Relaxed structures: amorphous Hf63Al21La8Zr8 oxide

A learned potential made each cell by melting and quenching, and DFT then relaxed it at 0 K.

A cell of the glass, with its volume free (Al7Hf22La3O65Zr3), relaxed in r2SCAN+rVV10:
100
Lattice="10.7883 0 0 0 10.7883 0 0 0 10.7883" pbc="T T T"
O 3.029 3.977 0.128
O 8.535 6.644 0.092
La 10.075 0.016 0.162
O 0.246 7.106 0.459
O 1.156 2.301 0.59
O 4.87 2.358 0.588
Al 4.194 5.258 0.598
O 7.256 4.369 0.737
O 6.1 9.376 0.823
O 5.705 6.417 0.935
O 3.142 6.66 0.939
O 3.095 0.565 1.169
O 9.102 2.366 1.316
O 8.968 9.052 1.345
Hf 5.232 0.493 1.35
Hf 4.69 8.081 1.502
Hf 3.037 2.614 1.787
Zr 0.035 3.576 1.816
Hf 9.489 7.145 1.766
O 7.107 0.722 2.152
O 4.572 4.499 2.226
Zr 6.597 5.067 2.408
Al 8.039 10.01 2.436
O 9.967 5.275 2.478
O 1.819 4.074 2.666
O 9.58 0.215 2.762
O 4.59 9.819 2.835
O 7.651 6.765 2.863
O 4.391 1.653 3.033
Hf 8.268 2.045 3.234
O 1.716 1.579 3.312
O 4.761 7.396 3.428
O 1.481 9.862 3.376
O 10.123 2.799 3.637
O 7.155 3.599 3.621
Hf 3.179 0.228 3.826
O 7.233 9.346 3.842
O 9.874 7.834 3.924
La 3.408 5.494 4.081
O 1.479 6.562 4.051
Hf 0.129 0.727 4.208
Al 5.235 8.948 4.442
Hf 0.929 8.384 4.587
Hf 7.924 7.585 4.733
La 10.604 4.959 4.76
O 8.665 0.97 4.965
O 8.378 5.735 5.335
O 3.62 9.45 5.254
O 5.79 10.594 5.416
Al 7.55 10.519 5.622
O 3.048 1.251 5.715
O 6.061 7.788 5.664
O 0.441 10.064 5.714
O 1.866 4.385 5.812
O 0.285 1.978 5.887
O 8.453 9.034 6.136
O 3.806 6.222 6.329
O 1.303 7.779 6.528
Hf 2.034 2.647 6.789
Hf 4.282 10.729 6.835
O 8.148 3.027 7.074
Hf 8.204 5.105 7.203
O 7.79 0.46 7.308
Hf 9.721 1.531 7.381
O 10.291 5.37 7.365
Hf 2.102 5.99 7.378
Al 0.951 9.382 7.415
O 5.12 1.778 7.543
Hf 5.089 7.32 7.488
O 6.327 5.7 7.732
Al 6.872 1.904 7.755
O 5.34 9.389 7.889
O 2.515 10.148 7.943
O 2.86 4.043 8.13
Hf 8.872 9.015 8.116
O 10.375 10.483 8.05
O 0.53 2.619 8.189
O 8.408 7.048 8.273
O 3.193 7.255 8.574
O 10.741 8.116 8.684
O 2.825 1.836 9.212
O 8.4 4.776 9.2
O 1.314 5.729 9.324
O 9.275 1.644 9.397
O 6.705 2.569 9.378
Hf 10.043 6.222 9.444
O 5.869 7.676 9.449
Hf 4.624 2.886 9.462
O 7.832 9.738 9.572
Hf 1.435 3.583 9.724
Al 6.054 9.463 9.706
O 5.094 4.825 9.879
Hf 6.804 6.006 9.916
O 5.002 0.172 9.994
Hf 2.896 10.732 10.032
Zr 1.998 7.66 10.307
Hf 8.426 3.153 10.367
O 1.211 9.7 10.434
O 10.388 4.248 10.571
O 3.58 8.918 10.78

A cell of the glass, with its volume free (Al7Hf22La3O65Zr3), relaxed in r2SCAN+rVV10:
100
Lattice="10.7354 0 0 0 10.7354 0 0 0 10.7354" pbc="T T T"
O 1.016 9.102 0.029
La 6.392 8.425 0.096
O 5.818 6.054 0.464
O 4.208 1.972 0.628
O 10.46 3.405 0.809
O 10.417 6.357 0.985
Hf 2.638 8.134 0.969
Hf 10.109 8.298 0.972
O 5.655 10.692 0.95
O 2.826 4.225 1.368
Hf 6.284 2.04 1.641
O 8.222 2.902 1.606
Zr 9.276 4.816 1.746
O 4.529 8.123 1.673
O 2.861 10.182 1.672
O 1.17 1.298 1.767
Hf 4.412 5.583 1.787
O 8.282 8.336 1.756
Hf 9.761 1.524 1.85
Hf 2.848 2.403 2.045
O 5.51 3.869 2.217
O 10.105 10.236 2.281
O 2.715 6.563 2.456
O 1.035 8.439 2.486
Al 1.225 10.317 2.49
O 7.784 0.732 2.586
Zr 4.627 10.06 2.699
O 4.522 1.377 3.144
O 6.282 9.07 3.126
O 7.954 5.075 3.292
Hf 8.2 9.634 3.3
O 10.628 5.217 3.424
O 5.507 6.204 3.384
O 10.391 2.251 3.742
Hf 1.261 6.87 3.797
O 2.472 2.8 4.035
Al 6.235 4.563 3.951
O 6.55 2.716 4.245
O 1.565 10.597 4.228
O 7.871 7.853 4.546
Hf 0.748 3.784 4.633
Hf 5.663 7.763 4.606
O 4.244 9.297 4.622
O 4.549 4.367 4.736
O 9.509 9.941 4.929
Hf 4.416 2.43 5.023
Hf 8.765 5.913 4.996
Zr 0.006 0.763 5.207
O 1.943 5.355 5.155
O 10.415 7.106 5.193
O 7.018 10.589 5.23
Al 7.385 1.605 5.327
O 2.019 7.964 5.286
O 6.885 5.333 5.597
O 9.79 4.42 5.938
O 8.986 1.722 6.047
Hf 2.621 9.737 6.044
Al 3.496 5.171 6.116
O 3.572 0.91 6.223
O 4.63 6.569 6.232
O 0.728 2.616 6.298
Hf 8.362 8.974 6.349
O 6.057 1.837 6.548
O 6.34 8.373 6.455
O 3.583 3.425 6.721
O 1.043 0.206 6.834
O 8.391 6.893 6.929
Hf 0.821 7.087 6.928
Hf 5.742 10.429 7.006
Al 9.642 3.054 7.094
Hf 6.401 6.433 7.362
O 4.108 9.329 7.376
O 9.995 8.611 7.504
Hf 2.277 2.076 7.625
O 2.504 6.034 7.591
O 1.788 8.63 7.774
O 7.51 10.081 7.858
O 8.053 3.018 8.113
Hf 6.113 2.711 8.439
O 10.619 6.243 8.532
O 5.957 4.709 8.607
Al 9.205 7.299 8.645
Hf 3.466 7.659 8.575
O 5.165 0.84 8.727
O 10.476 2.901 8.679
O 5.368 7.408 8.819
La 0.101 10.305 9.046
O 2.283 0.661 9.148
O 2.612 3.284 9.094
O 7.623 6.723 9.199
Hf 8.913 2.83 10.045
La 1.331 4.79 9.983
Al 6.856 5.384 10.012
O 9.25 8.548 9.953
O 3.778 9.08 10.118
Hf 3.923 0.351 10.215
O 6.765 2.44 10.325
O 2.829 6.672 10.335
O 9.451 0.989 10.633
O 8.355 4.742 10.605

A cell of the glass, with its volume free (Al8Hf22La2O65Zr3), relaxed in r2SCAN+rVV10:
100
Lattice="10.7501 0 0 0 10.7501 0 0 0 10.7501" pbc="T T T"
O 8.527 3.111 0.034
Hf 8.615 0.974 0.302
Hf 7.497 4.921 0.429
Hf 5.463 10.746 0.379
Zr 1.655 0.813 0.696
O 4.092 7.885 0.709
O 9.782 8.577 0.695
O 3.471 10.499 0.729
Al 4.576 3.144 0.847
O 3.191 4.146 1.136
O 6.787 1.41 1.157
O 0.172 4.857 1.245
Hf 7.755 8.341 1.195
O 10.317 0.947 1.339
O 8.536 6.421 1.378
Hf 10.7 6.799 1.611
Hf 3.963 6.007 1.674
O 1.277 9.627 1.667
O 5.946 5.682 1.816
O 5.893 9.57 1.922
Hf 3.142 8.943 2.148
O 7.824 3.998 2.232
O 8.384 10.092 2.216
O 1.837 2.107 2.253
O 1.932 6.925 2.365
O 4.795 2.658 2.513
Hf 10.359 9.951 2.716
La 10.331 3.288 2.752
Hf 6.757 2.345 3.054
O 7.315 7.797 3.182
O 4.044 7.521 3.347
O 10.334 8.045 3.404
O 8.577 1.698 3.507
O 3.494 5.024 3.504
Zr 7.405 5.722 3.476
O 3.299 10.371 3.481
Hf 2.981 3.079 3.552
O 9.408 5.627 3.778
Hf 7.043 9.73 3.789
O 0.272 0.506 4.032
O 5.992 0.706 4.102
Al 2.691 6.512 4.111
O 1.307 3.846 4.431
O 6.803 3.818 4.478
Al 10.109 6.88 4.864
O 8.643 10.123 5.018
Hf 4.268 10.743 5.073
Hf 9.619 1.156 5.225
O 3.531 1.954 5.24
O 1.158 6.719 5.156
O 5.687 9.141 5.224
O 9.643 3.212 5.424
O 6.805 6.204 5.517
O 3.538 6.558 5.699
Al 7.87 3.382 5.76
O 8.864 7.731 5.869
Hf 5.311 7.39 6.068
O 7.741 1.711 6.302
Zr 0.604 4.333 6.32
O 3.111 9.433 6.251
O 9.847 5.672 6.458
O 10.377 0.342 6.925
Hf 9.296 9.323 6.918
Al 3.268 2.138 7.044
O 1.572 2.667 6.975
Hf 2.117 7.378 7.024
O 4.951 0.557 7.08
O 7.581 4.258 7.215
Al 6.685 0.826 7.385
Hf 8.143 6.222 7.355
O 0.335 8.415 7.431
O 1.635 5.584 7.7
O 7.488 10.05 7.676
O 6.541 7.488 7.836
O 4.118 7.654 7.759
O 4.194 3.271 7.951
O 2.562 0.817 8.139
Hf 3.573 9.898 8.134
O 10.399 3.452 8.189
Hf 0.557 1.489 8.443
O 8.947 8.248 8.717
O 6.735 1.953 8.758
Hf 8.528 3.215 8.771
O 2.285 8.561 8.955
Al 7.198 8.858 9.012
O 9.302 1.303 9.2
Al 5.273 2.823 9.177
O 8.299 5.282 9.309
O 5.232 9.553 9.377
Hf 0.228 8.585 9.559
Hf 4.78 7.371 9.656
O 0.631 10.539 9.797
La 1.638 4.694 9.993
O 1.352 2.323 10.132
O 3.805 5.799 10.183
O 4.494 1.805 10.443
O 6.707 7.531 10.367
O 5.792 3.952 10.486
O 0.764 6.916 10.497
O 7.495 10.021 10.457

A cell of the glass, with its volume free (Al7Hf22La3O65Zr3), relaxed in r2SCAN+rVV10:
100
Lattice="10.7481 0 0 0 10.7481 0 0 0 10.7481" pbc="T T T"
Hf 1.18 1.822 0.004
La 8.885 3.997 0.081
O 1.201 6.314 0.195
O 6.717 4.694 0.284
Al 4.992 4.44 0.398
O 3.535 5.474 0.355
O 1.691 3.727 0.49
O 7.274 9.487 0.481
O 2.449 8.665 0.769
Hf 10.274 7.277 0.875
O 0.68 10.659 0.896
O 4.607 1.411 1.307
Hf 6.564 0.417 1.675
O 6.195 6.851 1.748
O 4.756 9.683 1.681
O 8.625 0.66 1.776
Hf 4.458 7.741 1.816
Hf 2.885 10.543 1.841
Hf 1.882 5.197 1.893
O 8.719 6.155 1.918
O 9.668 8.822 1.951
Al 6.937 5.234 2.061
O 5.132 4.238 2.195
O 2.13 1.708 2.376
O 0.285 3.944 2.639
O 8.158 3.902 2.603
O 0.457 6.466 2.574
Zr 10.232 10.663 2.645
O 3.232 6.442 2.776
O 6.298 1.905 3.126
Hf 4.276 2.36 3.086
O 2.903 3.994 3.427
La 7.813 8.018 3.403
O 6.718 10.044 3.381
Hf 9.721 5.234 3.463
O 1.558 9.854 3.491
O 3.944 0.31 3.745
O 6.65 5.41 3.942
O 4.989 7.758 3.88
Hf 1.232 2.779 4.046
Hf 4.588 5.51 4.003
O 10.49 1.426 4.112
Hf 7.211 3.251 4.344
O 9.566 9.766 4.447
O 9.651 6.928 4.601
Hf 5.35 9.585 4.723
O 5.082 3.392 4.793
Al 2.416 10.665 4.872
O 8.993 4.164 5.065
Zr 0.269 8.305 5.17
O 8.005 1.526 5.317
O 2.401 1.678 5.283
O 0.834 4.35 5.398
O 6.935 8.482 5.551
O 1.764 7.174 5.732
O 3.475 9.502 5.745
Hf 9.772 0.451 5.901
O 3.988 5.526 5.899
O 0.99 10.55 6.101
O 5.694 10.691 6.439
O 6.913 3.532 6.481
Hf 2.044 5.472 6.638
O 10.598 2.199 6.782
Hf 9.922 4.061 6.787
Hf 4.788 3.793 6.896
O 10.122 8.576 6.9
Hf 6.952 1.334 7.026
O 2.838 3.453 7.064
Al 7.046 7.802 7.11
O 8.028 6.304 7.289
Hf 1.768 1.603 7.431
O 0.077 5.704 7.576
O 8.58 0.426 7.663
Zr 4.058 9.596 7.668
Al 7.258 4.787 7.777
O 5.454 8.051 7.844
O 3.424 0.714 8.078
O 5.487 2.199 8.096
O 5.612 5.04 8.189
O 8.652 3.902 8.399
Hf 9.711 7.3 8.391
O 2.591 5.622 8.638
O 7.934 8.453 8.604
O 2.513 8.804 8.816
O 1.573 2.872 9.023
O 0.773 0.422 9.054
O 5.335 10.18 9.288
Al 2.606 4.177 9.745
Hf 6.277 8.551 9.833
Hf 4.763 1.337 9.867
O 10.7 8.568 9.889
Hf 2.767 7.154 9.998
Al 1.473 9.792 10.03
La 9.062 10.743 10.035
O 4.155 3.31 10.062
O 9.299 6.305 10.116
O 6.717 1.336 10.515
O 4.679 7.588 10.465
O 2.846 0.435 10.59
O 9.989 2.062 10.64

A cell of the glass, with its volume free (Al7Hf22La3O63Zr2), relaxed in r2SCAN+rVV10:
97
Lattice="10.5335 0 0 0 10.5335 0 0 0 10.5335" pbc="T T T"
O 7.134 3.431 0.016
O 1.96 10.417 0.244
O 7.296 0.736 0.259
O 4.537 9.782 0.33
O 4.14 4.813 0.429
O 4.496 1.979 0.733
O 6.521 6.43 0.652
Hf 8.752 2.664 0.917
O 9.594 6.497 0.863
O 9.831 0.908 1.1
Al 0.284 5.14 1.057
O 8.229 8.999 1.122
La 4.371 7.499 1.326
Hf 3.435 0.449 1.697
La 0.15 9.097 1.725
O 2.095 2.284 1.833
O 1.861 5.143 1.821
O 9.799 4 1.879
Hf 3.625 3.593 2.095
Hf 7.938 6.941 2.172
Hf 7.764 0.171 2.259
O 7.691 2.185 2.627
O 1.683 7.846 2.986
O 3.978 9.324 3.037
O 1.684 10.53 2.991
O 5.337 3.853 3.159
O 7.552 5.333 3.215
O 6.321 7.679 3.22
O 3.976 1.704 3.296
O 4.09 6.119 3.267
O 6.16 0.154 3.396
O 9.423 7.497 3.385
Hf 2.036 6.003 3.587
O 9.084 10.106 3.56
Hf 1.778 1.895 3.979
O 2.585 3.921 4.016
Hf 5.891 2.137 4.145
O 10.339 1.846 4.197
Hf 5.829 5.573 4.295
La 9.007 3.81 4.527
Hf 5.534 9.065 4.484
Hf 2.25 9.201 4.488
O 0.388 5.418 4.728
Al 9.286 0.645 4.932
O 7.735 1.57 5.214
O 6.615 3.884 5.325
O 2.455 0.481 5.353
Hf 9.814 7.157 5.358
O 2.472 6.586 5.531
O 0.478 9.016 5.464
O 3.889 8.818 5.592
O 4.801 1.962 5.841
O 8.322 5.895 5.803
O 5.909 7.336 5.842
O 4.461 5.147 5.945
O 1.515 2.659 5.958
Hf 2.308 4.505 6.06
O 6.501 9.96 6.066
O 9.29 0.312 6.677
O 8.671 8.347 6.681
Hf 4.039 7.123 6.807
Al 7.483 0.794 6.892
Hf 5.442 3.513 7.002
Zr 2.734 1.408 7.122
O 9.21 3.71 7.092
O 0.237 7.124 7.165
Al 8.175 5.097 7.348
O 3.403 3.379 7.366
Hf 6.807 8.492 7.475
Hf 10.408 9.23 7.516
O 1.181 4.739 7.709
O 2.448 8.249 7.728
O 6.714 2.118 7.844
O 6.528 5.161 8.018
O 1.454 0.02 8.145
O 3.387 5.807 8.338
O 4.946 8.23 8.328
O 4.16 0.624 8.485
Al 10.238 4.089 8.519
O 6.993 10.301 8.49
Hf 1.483 6.735 8.696
O 9.082 5.518 8.849
O 1.891 2.335 9.05
O 4.936 3.34 9.1
O 9.611 10.288 9.248
Zr 2.894 4.039 9.301
O 7.841 8.065 9.261
Hf 3.234 9.403 9.252
O 0.065 8.013 9.478
Hf 5.708 1.433 9.608
O 9.905 2.793 9.714
Al 9.161 7.024 9.735
Hf 0.51 1.047 9.867
Al 8.019 9.789 9.919
Hf 6.028 4.882 10.014
O 0.978 5.011 9.982
O 2.652 7.712 10.285

A cell of the glass, with its volume free (Al7Hf22La3O65Zr3), relaxed in r2SCAN+rVV10:
100
Lattice="10.629 0 0 0 10.629 0 0 0 10.629" pbc="T T T"
Al 8.749 2.436 0.025
O 0.211 5.531 0.126
O 5.944 6.991 0.093
O 8.629 0.677 0.167
Hf 5.51 3.346 0.332
O 4.278 5.023 0.404
O 6.43 9.658 0.491
O 8.92 8.834 0.691
Hf 2.341 5.438 0.834
Hf 4.885 0.292 1.013
O 10.1 2.936 1.014
O 7.396 2.965 1.027
Zr 10.268 7.347 1.003
O 1.295 8.571 1.064
O 4.206 2.22 1.28
O 1.624 0.882 1.495
O 1.815 3.6 1.584
Hf 7.996 10.129 2.013
O 9.064 6.231 2.112
O 5.805 4.327 2.226
Zr 10.248 4.421 2.337
O 3.425 6.422 2.331
Hf 5.451 6.386 2.311
O 6.574 0.856 2.365
O 1.04 6.059 2.467
Hf 0.973 9.916 2.578
O 9.724 0.372 2.726
O 5.284 8.343 2.833
O 3.959 0.181 2.854
Hf 6.937 2.791 3.009
O 10.35 8.322 3.027
La 2.717 2.173 3.245
O 8.456 4.085 3.222
Al 2.209 7.013 3.467
O 2.387 8.754 3.579
O 7.042 6.559 3.728
O 7.966 9.157 3.807
O 0.142 3.075 3.975
Hf 8.874 7.251 3.968
Al 9.987 1.416 4.148
O 1.217 0.481 4.235
Hf 4.445 9.45 4.213
O 5.251 2.753 4.337
O 4.87 5.728 4.291
O 8.262 2.069 4.519
O 9.97 5.522 4.696
O 2.701 3.994 4.849
Al 4.42 4.225 4.947
Al 8.892 3.861 4.965
O 2.126 6.647 5.226
O 5.654 0.135 5.337
Zr 1.019 4.824 5.68
Hf 6.285 6.294 5.67
O 9.931 0.593 5.754
Al 5.515 1.827 5.846
O 5.029 7.907 5.768
O 7.552 4.621 5.858
O 3.146 9.573 5.86
O 8.097 7.376 5.998
Hf 1.123 9.927 5.978
La 7.828 9.978 6.094
O 9.841 3.466 6.442
O 10.253 8.661 6.403
O 5.146 4.348 6.518
O 3.97 2.038 6.694
Hf 3.295 7.546 6.768
O 6.692 2.133 7.12
O 1.439 0.755 7.219
O 1.459 3.587 7.307
Hf 10.405 1.806 7.386
O 0.523 6.036 7.356
Hf 9.454 7.218 7.618
O 3.378 5.741 7.696
Hf 7.061 4.236 7.797
O 2.033 8.767 7.806
Hf 3.412 3.557 7.942
O 6.334 6.214 7.915
La 3.88 0.134 8.025
O 8.845 0.606 8.158
O 6.304 10.292 8.239
O 8.891 5.361 8.452
O 4.593 8.121 8.498
O 8.212 8.552 8.579
Al 7.034 1.281 8.696
Hf 0.241 4.684 8.847
O 5.264 4.075 9.01
O 2.976 1.996 9.242
O 7.839 2.889 9.177
O 10.488 2.671 9.263
Hf 4.643 6.152 9.334
O 10.561 7.999 9.44
Hf 6.379 8.583 9.447
Hf 9.537 9.921 9.637
O 2.091 4.242 9.682
O 0.751 0.003 9.765
Hf 2.011 8.794 9.838
O 5.722 1.454 9.995
O 2.783 6.939 10.095
O 3.605 9.96 10.366
Hf 1.463 2.189 10.622
